Relaxed structures from a DFT study of Ti on Mo's site in free-standing monolayer 2H-MoS2

They can include metastable forms and reference structures, such as a clean host or a free molecule. Learned potentials proposed many of the starting structures, and made any amorphous part.

A slab (Mo35S72Ti, charge +2, net moment 2 μB), relaxed in HSE06:
108
Lattice="18.902 0 0 -9.451 16.3696 0 0 0 19" pbc="T T F"
S 9.449 1.821 7.947
S -1.582 4.594 7.944
S 1.587 4.586 7.943
S 4.731 4.552 7.949
S 7.878 4.551 7.95
S -3.153 7.285 7.95
S -0.001 7.292 7.949
S 3.155 7.287 7.948
S 6.305 7.274 7.949
S 9.449 7.272 7.95
S 12.599 7.277 7.947
S -4.721 9.996 7.949
S -1.573 10.008 7.947
S 1.575 10.004 7.948
S 4.718 9.995 7.948
S 7.875 9.998 7.949
S -6.27 12.708 7.942
S -0.002 12.729 7.947
S 3.136 12.725 7.949
S 6.273 12.703 7.943
S -4.689 15.447 7.941
S 4.682 15.443 7.944
S -1.565 15.461 7.949
S 1.566 15.458 7.95
S 3.154 1.817 7.962
S 6.31 1.822 7.951
S 12.596 1.826 7.951
S 15.761 1.814 7.962
S -0.002 1.862 7.977
S 11.026 4.548 7.951
S 14.168 4.549 7.951
S 11.028 9.995 7.951
S -3.137 12.725 7.95
S 9.455 12.73 7.962
S -7.838 15.439 7.969
S 7.838 15.441 7.977
Mo 6.313 -0.001 9.5
Mo 9.453 0.003 9.5
Mo 12.586 0.007 9.5
Mo 4.733 2.732 9.5
Mo 7.881 2.733 9.5
Mo 11.019 2.726 9.5
Mo 14.183 2.725 9.5
Mo -1.581 2.804 9.5
Mo 1.579 2.791 9.499
Mo 0.006 5.475 9.5
Mo 3.161 5.473 9.5
Mo 6.301 5.458 9.5
Mo 9.453 5.456 9.5
Mo 12.6 5.464 9.5
Mo 15.738 5.467 9.5
Mo -1.576 8.197 9.5
Mo 1.575 8.191 9.5
Mo 4.73 8.183 9.5
Mo 7.876 8.185 9.5
Mo 11.025 8.178 9.5
Mo 14.175 8.183 9.5
Mo -6.293 10.903 9.5
Mo -3.147 10.907 9.5
Mo 0.002 10.912 9.5
Mo 3.146 10.911 9.5
Mo 6.292 10.896 9.5
Mo 9.452 10.906 9.5
Mo -7.825 13.594 9.5
Mo -4.71 13.633 9.5
Mo -1.567 13.642 9.5
Mo 1.565 13.637 9.5
Mo 4.712 13.628 9.5
Mo 7.824 13.608 9.5
Mo 6.232 16.338 9.5
Ti -9.429 16.358 9.499
Mo -6.233 16.35 9.5
S 3.154 1.817 11.037
S 6.309 1.822 11.05
S 12.596 1.826 11.05
S 15.761 1.814 11.037
S -0.002 1.862 11.021
S 11.026 4.548 11.049
S 14.169 4.549 11.05
S 11.028 9.995 11.05
S 9.455 12.731 11.038
S -7.838 15.439 11.03
S 7.838 15.441 11.022
S 9.449 1.821 11.053
S -1.581 4.594 11.055
S 1.587 4.586 11.057
S 4.73 4.552 11.051
S 7.878 4.551 11.051
S -3.152 7.285 11.05
S 0 7.291 11.051
S 3.155 7.287 11.052
S 6.305 7.274 11.051
S 9.449 7.272 11.051
S 12.599 7.277 11.053
S -4.721 9.996 11.052
S -1.573 10.008 11.053
S 1.575 10.004 11.052
S 4.718 9.995 11.052
S 7.875 9.998 11.051
S -6.27 12.708 11.059
S -3.137 12.725 11.05
S -0.002 12.728 11.053
S 3.137 12.725 11.051
S 6.273 12.703 11.057
S -4.689 15.447 11.059
S 4.682 15.443 11.056
S -1.566 15.461 11.052
S 1.566 15.458 11.051

A slab (Mo35S72Ti, charge +2, net moment 2 μB), relaxed in rev-vdW-DF2:
108
Lattice="19.0201 0 0 -9.5101 16.4719 0 0 0 19" pbc="T T F"
S 3.168 1.829 7.937
S 6.346 1.833 7.93
S 9.51 1.833 7.927
S 12.674 1.834 7.931
S 15.852 1.829 7.938
S -1.593 4.613 7.931
S 1.593 4.612 7.93
S 4.761 4.579 7.93
S 7.927 4.577 7.929
S 11.093 4.577 7.929
S 14.259 4.579 7.931
S -3.173 7.331 7.928
S 0 7.338 7.926
S 3.173 7.331 7.927
S 6.342 7.32 7.927
S 9.51 7.319 7.929
S 12.678 7.32 7.927
S -4.748 10.058 7.927
S -1.582 10.068 7.927
S 1.583 10.068 7.927
S 4.748 10.058 7.928
S 7.925 10.06 7.931
S 11.095 10.059 7.931
S -6.312 12.786 7.93
S -3.155 12.803 7.926
S 0 12.809 7.927
S 3.156 12.803 7.927
S 6.312 12.786 7.931
S 9.51 12.814 7.938
S -4.719 15.545 7.93
S 4.719 15.545 7.932
S -1.574 15.554 7.927
S 1.575 15.554 7.928
S -0.001 1.868 7.963
S -7.891 15.537 7.962
S 7.891 15.538 7.963
Ti 0.001 0 9.501
Mo 6.359 0.003 9.5
Mo 9.51 0.002 9.5
Mo 12.661 0.004 9.5
Mo 4.752 2.744 9.499
Mo 7.929 2.747 9.5
Mo 11.091 2.747 9.5
Mo 14.269 2.743 9.5
Mo -1.592 2.796 9.5
Mo 1.591 2.795 9.5
Mo 0 5.513 9.5
Mo 3.182 5.506 9.5
Mo 6.343 5.493 9.499
Mo 9.51 5.491 9.5
Mo 12.677 5.494 9.5
Mo 15.837 5.505 9.5
Mo -4.757 8.235 9.5
Mo -1.585 8.243 9.5
Mo 1.586 8.243 9.5
Mo 4.757 8.235 9.5
Mo 7.924 8.232 9.5
Mo 11.096 8.231 9.5
Mo -3.164 10.977 9.5
Mo 0 10.981 9.5
Mo 3.164 10.977 9.5
Mo 6.333 10.963 9.5
Mo 9.51 10.985 9.5
Mo 12.687 10.963 9.5
Mo -7.885 13.695 9.5
Mo -4.735 13.715 9.5
Mo -1.578 13.724 9.5
Mo 1.578 13.723 9.5
Mo 4.736 13.715 9.501
Mo 7.885 13.697 9.501
Mo -6.293 16.453 9.5
Mo 6.293 16.453 9.501
S 0 1.869 11.038
S -7.891 15.537 11.038
S 7.892 15.538 11.038
S 3.169 1.829 11.062
S 6.346 1.833 11.068
S 9.51 1.833 11.072
S 12.674 1.834 11.069
S 15.852 1.829 11.063
S -1.593 4.613 11.069
S 1.594 4.613 11.069
S 4.761 4.579 11.068
S 7.927 4.577 11.07
S 11.093 4.577 11.07
S 14.259 4.579 11.069
S -3.173 7.331 11.072
S 0 7.338 11.073
S 3.173 7.331 11.072
S 6.342 7.319 11.072
S 9.51 7.319 11.07
S 12.678 7.32 11.072
S -4.748 10.058 11.072
S -1.582 10.068 11.072
S 1.583 10.067 11.072
S 4.748 10.058 11.072
S 7.925 10.059 11.069
S 11.095 10.059 11.069
S -6.311 12.786 11.069
S -3.155 12.803 11.073
S 0 12.808 11.072
S 3.155 12.803 11.074
S 6.312 12.785 11.07
S 9.511 12.813 11.063
S -4.719 15.545 11.069
S 4.718 15.545 11.07
S -1.574 15.554 11.072
S 1.574 15.554 11.072

A slab (Mo35S72Ti, charge +1, net moment 1 μB), relaxed in rev-vdW-DF2:
108
Lattice="19.0201 0 0 -9.5101 16.4719 0 0 0 19" pbc="T T F"
S 3.167 1.824 7.941
S 6.343 1.834 7.933
S 9.512 1.833 7.929
S 12.675 1.831 7.932
S 15.847 1.832 7.934
S -1.593 4.605 7.937
S 1.592 4.613 7.932
S 4.76 4.579 7.931
S 7.927 4.575 7.931
S 11.092 4.577 7.93
S 14.262 4.58 7.932
S -3.173 7.331 7.928
S 0.001 7.338 7.927
S 3.173 7.329 7.93
S 6.341 7.32 7.93
S 9.511 7.319 7.93
S 12.679 7.318 7.929
S -4.746 10.058 7.928
S -1.582 10.066 7.929
S 1.582 10.068 7.928
S 4.749 10.059 7.93
S 7.924 10.059 7.931
S 11.094 10.061 7.933
S -6.309 12.784 7.929
S -3.156 12.803 7.929
S 0.002 12.809 7.928
S 3.156 12.802 7.927
S 6.311 12.787 7.932
S 9.514 12.817 7.94
S -4.715 15.544 7.929
S 4.726 15.549 7.937
S -1.573 15.553 7.928
S 1.575 15.554 7.928
S 0.005 1.869 7.964
S -7.889 15.537 7.968
S 7.894 15.533 7.963
Mo 6.36 0 9.5
Mo 9.51 0.001 9.5
Mo 12.66 0 9.5
Ti 19.016 0.002 9.501
Mo 4.751 2.746 9.5
Mo 7.929 2.746 9.5
Mo 11.094 2.748 9.5
Mo 14.265 2.745 9.5
Mo -1.596 2.777 9.501
Mo 1.588 2.797 9.501
Mo -3.18 5.509 9.5
Mo 0.001 5.516 9.5
Mo 3.182 5.503 9.5
Mo 6.343 5.493 9.5
Mo 9.509 5.491 9.5
Mo 12.677 5.49 9.5
Mo -4.756 8.236 9.5
Mo -1.585 8.241 9.5
Mo 1.586 8.244 9.5
Mo 4.756 8.236 9.5
Mo 7.925 8.232 9.5
Mo 11.097 8.232 9.5
Mo -6.33 10.964 9.5
Mo -3.163 10.976 9.5
Mo 0 10.981 9.5
Mo 3.164 10.977 9.5
Mo 6.335 10.965 9.5
Mo 9.507 10.985 9.5
Mo -7.879 13.689 9.5
Mo -4.736 13.716 9.5
Mo -1.577 13.723 9.5
Mo 1.581 13.724 9.5
Mo 4.734 13.713 9.5
Mo 7.882 13.699 9.5
Mo -6.284 16.45 9.5
Mo 6.307 16.465 9.501
S 0.005 1.869 11.038
S -7.889 15.536 11.033
S 7.894 15.533 11.038
S 3.168 1.824 11.06
S 6.344 1.834 11.067
S 9.512 1.833 11.07
S 12.674 1.831 11.068
S 15.846 1.832 11.066
S -1.593 4.606 11.064
S 1.592 4.614 11.069
S 4.761 4.579 11.069
S 7.927 4.575 11.069
S 11.092 4.577 11.07
S 14.261 4.58 11.068
S -3.173 7.331 11.072
S 0.001 7.338 11.073
S 3.173 7.33 11.071
S 6.341 7.32 11.07
S 9.511 7.319 11.069
S 12.679 7.318 11.07
S -4.746 10.058 11.071
S -1.582 10.066 11.071
S 1.582 10.068 11.071
S 4.749 10.059 11.07
S 7.924 10.059 11.069
S 11.094 10.061 11.067
S -6.308 12.783 11.071
S -3.155 12.803 11.071
S 0.002 12.809 11.071
S 3.155 12.802 11.073
S 6.31 12.787 11.069
S 9.514 12.816 11.06
S -4.714 15.543 11.071
S 4.725 15.549 11.063
S -1.573 15.553 11.071
S 1.574 15.554 11.072

A slab (Mo35S72Ti), relaxed in rev-vdW-DF2:
108
Lattice="19.0201 0 0 -9.5101 16.4719 0 0 0 19" pbc="T T F"
S 3.168 1.829 7.936
S 6.344 1.831 7.933
S 9.51 1.832 7.932
S 12.676 1.831 7.934
S 15.853 1.829 7.937
S -1.592 4.612 7.933
S 1.592 4.612 7.933
S 4.758 4.579 7.933
S 7.927 4.576 7.933
S 11.094 4.576 7.933
S 14.262 4.578 7.934
S -3.172 7.332 7.929
S 0 7.34 7.928
S 3.172 7.332 7.929
S 6.341 7.32 7.933
S 9.51 7.32 7.933
S 12.679 7.32 7.933
S -4.746 10.059 7.929
S -1.582 10.068 7.93
S 1.582 10.068 7.93
S 4.747 10.059 7.93
S 7.924 10.062 7.934
S 11.096 10.062 7.934
S -6.311 12.787 7.933
S -3.153 12.802 7.928
S 0 12.808 7.93
S 3.154 12.802 7.929
S 6.312 12.787 7.933
S 9.51 12.815 7.937
S -4.72 15.545 7.932
S 4.72 15.545 7.934
S -1.574 15.553 7.929
S 1.575 15.553 7.93
S 0 1.873 7.964
S -7.889 15.536 7.964
S 7.889 15.535 7.966
Ti 0 0.001 9.496
Mo 6.36 -0.001 9.499
Mo 9.51 0 9.501
Mo 12.66 -0.001 9.5
Mo 4.753 2.744 9.499
Mo 7.927 2.747 9.501
Mo 11.094 2.747 9.501
Mo 14.268 2.744 9.5
Mo -1.593 2.789 9.498
Mo 1.593 2.789 9.497
Mo -3.179 5.509 9.5
Mo 0 5.518 9.499
Mo 3.179 5.509 9.499
Mo 6.342 5.491 9.501
Mo 9.51 5.491 9.502
Mo 12.678 5.492 9.501
Mo -4.754 8.236 9.501
Mo -1.585 8.244 9.5
Mo 1.586 8.244 9.5
Mo 4.755 8.236 9.501
Mo 7.926 8.234 9.501
Mo 11.095 8.234 9.501
Mo -6.329 10.965 9.5
Mo -3.163 10.977 9.5
Mo 0 10.981 9.5
Mo 3.164 10.977 9.501
Mo 6.329 10.965 9.5
Mo 9.51 10.984 9.5
Mo -7.889 13.697 9.498
Mo -4.732 13.713 9.499
Mo -1.578 13.723 9.5
Mo 1.578 13.723 9.501
Mo 4.732 13.713 9.5
Mo 7.889 13.698 9.499
Mo -6.298 16.457 9.497
Mo 6.298 16.457 9.498
S 0 1.871 11.03
S -7.89 15.537 11.029
S 7.891 15.537 11.029
S 3.167 1.828 11.06
S 6.343 1.831 11.066
S 9.51 1.831 11.069
S 12.677 1.831 11.067
S 15.854 1.829 11.06
S -1.591 4.611 11.064
S 1.592 4.61 11.064
S 4.757 4.578 11.066
S 7.926 4.576 11.069
S 11.094 4.576 11.07
S 14.263 4.578 11.067
S -3.172 7.331 11.071
S 0 7.338 11.071
S 3.172 7.331 11.071
S 6.341 7.32 11.069
S 9.51 7.32 11.07
S 12.679 7.32 11.069
S -4.747 10.06 11.071
S -1.582 10.068 11.071
S 1.582 10.068 11.071
S 4.747 10.059 11.071
S 7.924 10.063 11.067
S 11.096 10.064 11.067
S -6.312 12.788 11.065
S -3.155 12.803 11.071
S 0 12.809 11.071
S 3.155 12.803 11.072
S 6.313 12.788 11.066
S 9.511 12.816 11.06
S -4.721 15.546 11.064
S 4.721 15.545 11.065
S -1.575 15.554 11.071
S 1.575 15.553 11.071

A slab (Mo35S72Ti, charge -1, net moment 1 μB), relaxed in rev-vdW-DF2:
108
Lattice="19.0201 0 0 -9.5101 16.4719 0 0 0 19" pbc="T T F"
S 3.165 1.827 7.938
S 6.34 1.829 7.935
S 9.51 1.829 7.933
S 12.68 1.829 7.934
S 15.856 1.827 7.938
S -1.588 4.6 7.931
S 1.588 4.599 7.932
S 4.753 4.577 7.934
S 7.924 4.575 7.934
S 11.095 4.575 7.934
S 14.267 4.576 7.934
S -3.17 7.329 7.931
S 0 7.333 7.93
S 3.169 7.329 7.931
S 6.339 7.321 7.934
S 9.51 7.321 7.934
S 12.681 7.321 7.933
S -4.749 10.063 7.93
S -1.582 10.068 7.93
S 1.582 10.068 7.93
S 4.748 10.063 7.931
S 7.923 10.067 7.934
S 11.096 10.067 7.934
S -6.321 12.798 7.931
S -3.159 12.805 7.93
S 0 12.808 7.93
S 3.159 12.805 7.93
S 6.321 12.797 7.932
S 9.51 12.817 7.938
S -4.734 15.548 7.931
S 4.733 15.547 7.931
S -1.579 15.553 7.93
S 1.578 15.553 7.931
S 0 1.858 7.953
S -7.901 15.543 7.952
S 7.901 15.542 7.952
Ti 0 0 9.5
Mo 4.753 2.744 9.501
Mo 7.925 2.744 9.501
Mo 11.095 2.744 9.5
Mo 14.267 2.744 9.5
Mo -1.59 2.78 9.5
Mo 1.591 2.778 9.5
Mo -3.172 5.504 9.5
Mo 0 5.511 9.5
Mo 3.172 5.505 9.5
Mo 6.339 5.491 9.501
Mo 9.51 5.491 9.501
Mo 12.681 5.491 9.501
Mo -4.753 8.238 9.5
Mo -1.584 8.243 9.5
Mo 1.584 8.243 9.5
Mo 4.752 8.238 9.5
Mo 7.924 8.236 9.501
Mo 11.096 8.236 9.501
Mo -6.329 10.973 9.5
Mo -3.164 10.978 9.5
Mo 0 10.981 9.5
Mo 3.164 10.979 9.5
Mo 6.329 10.973 9.5
Mo 9.51 10.983 9.501
Mo -7.9 13.704 9.5
Mo -4.738 13.717 9.5
Mo -1.579 13.723 9.5
Mo 1.58 13.722 9.5
Mo 4.738 13.717 9.5
Mo 7.9 13.705 9.5
Mo -6.308 16.461 9.5
Mo -3.157 16.467 9.5
Mo 0 16.469 9.5
Mo 3.157 16.467 9.5
Mo 6.308 16.459 9.5
S 0 1.858 11.047
S -7.901 15.543 11.048
S 7.901 15.543 11.048
S 3.165 1.827 11.063
S 6.34 1.828 11.066
S 9.51 1.829 11.067
S 12.68 1.828 11.066
S 15.856 1.827 11.061
S -1.588 4.6 11.069
S 1.588 4.599 11.069
S 4.753 4.577 11.067
S 7.924 4.575 11.067
S 11.096 4.575 11.067
S 14.267 4.576 11.066
S -3.17 7.329 11.07
S 0 7.333 11.07
S 3.169 7.329 11.07
S 6.339 7.321 11.067
S 9.51 7.322 11.067
S 12.681 7.321 11.067
S -4.748 10.063 11.07
S -1.582 10.068 11.07
S 1.582 10.068 11.07
S 4.748 10.063 11.07
S 7.923 10.067 11.066
S 11.097 10.067 11.066
S -6.321 12.798 11.069
S -3.159 12.805 11.07
S 0 12.809 11.07
S 3.16 12.805 11.07
S 6.321 12.797 11.069
S 9.51 12.817 11.063
S -4.734 15.547 11.069
S 4.733 15.547 11.069
S -1.579 15.553 11.07
S 1.579 15.553 11.069

A slab (Mo35S72Ti, charge -2), relaxed in rev-vdW-DF2:
108
Lattice="19.0201 0 0 -9.5101 16.4719 0 0 0 19" pbc="T T F"
S 0 1.838 7.936
S 3.163 1.826 7.938
S 6.337 1.825 7.935
S 9.51 1.826 7.934
S 12.683 1.825 7.935
S 15.857 1.826 7.938
S -1.583 4.586 7.929
S 1.583 4.586 7.929
S 4.749 4.575 7.934
S 7.923 4.574 7.935
S 11.097 4.574 7.935
S 14.271 4.575 7.935
S -3.167 7.326 7.931
S 0 7.328 7.931
S 3.166 7.326 7.931
S 6.337 7.322 7.934
S 9.51 7.323 7.934
S 12.683 7.323 7.934
S -4.749 10.067 7.931
S -1.582 10.068 7.93
S 1.583 10.068 7.931
S 4.749 10.067 7.931
S 7.922 10.071 7.935
S 11.098 10.071 7.935
S -6.33 12.808 7.93
S -3.164 12.808 7.931
S 0 12.808 7.93
S 3.164 12.808 7.931
S 6.33 12.808 7.93
S 9.511 12.819 7.938
S -4.747 15.55 7.929
S 4.747 15.55 7.93
S -7.918 15.553 7.936
S -1.582 15.551 7.931
S 1.582 15.551 7.931
S 7.918 15.553 7.936
Ti 0 0 9.499
Mo 4.753 2.744 9.5
Mo 7.924 2.742 9.5
Mo 11.096 2.742 9.5
Mo 14.268 2.744 9.5
Mo -1.59 2.767 9.5
Mo 1.59 2.767 9.5
Mo -3.165 5.501 9.5
Mo 0 5.503 9.5
Mo 3.165 5.5 9.5
Mo 6.336 5.491 9.5
Mo 9.51 5.491 9.5
Mo 12.683 5.492 9.5
Mo -4.75 8.239 9.5
Mo -1.583 8.242 9.5
Mo 1.583 8.242 9.5
Mo 4.75 8.239 9.5
Mo 7.922 8.238 9.5
Mo 11.097 8.238 9.5
Mo -6.329 10.98 9.5
Mo -3.164 10.98 9.5
Mo 0 10.981 9.5
Mo 3.164 10.98 9.5
Mo 6.328 10.98 9.5
Mo 9.51 10.984 9.5
Mo -7.909 13.711 9.5
Mo -4.744 13.72 9.5
Mo -1.58 13.721 9.5
Mo 1.581 13.722 9.5
Mo 4.744 13.72 9.5
Mo 7.91 13.711 9.5
Mo -6.319 16.465 9.5
Mo -3.164 16.462 9.5
Mo 0 16.466 9.5
Mo 3.164 16.462 9.5
Mo 6.319 16.465 9.5
S 0 1.838 11.063
S 3.163 1.826 11.061
S 6.337 1.825 11.065
S 9.51 1.827 11.066
S 12.683 1.825 11.065
S 15.857 1.827 11.062
S -1.583 4.586 11.07
S 1.583 4.585 11.07
S 4.749 4.575 11.065
S 7.923 4.574 11.065
S 11.097 4.574 11.065
S 14.271 4.576 11.065
S -3.167 7.326 11.068
S 0 7.328 11.069
S 3.166 7.326 11.068
S 6.337 7.322 11.066
S 9.51 7.323 11.065
S 12.683 7.323 11.065
S -4.749 10.066 11.068
S -1.582 10.068 11.069
S 1.582 10.067 11.069
S 4.749 10.067 11.069
S 7.922 10.071 11.065
S 11.098 10.071 11.065
S -6.33 12.808 11.071
S -3.164 12.808 11.069
S 0 12.808 11.069
S 3.164 12.808 11.069
S 6.331 12.808 11.07
S 9.51 12.819 11.062
S 4.747 15.549 11.071
S -7.919 15.553 11.063
S -4.748 15.55 11.071
S -1.582 15.551 11.068
S 1.582 15.551 11.068
S 7.919 15.553 11.063
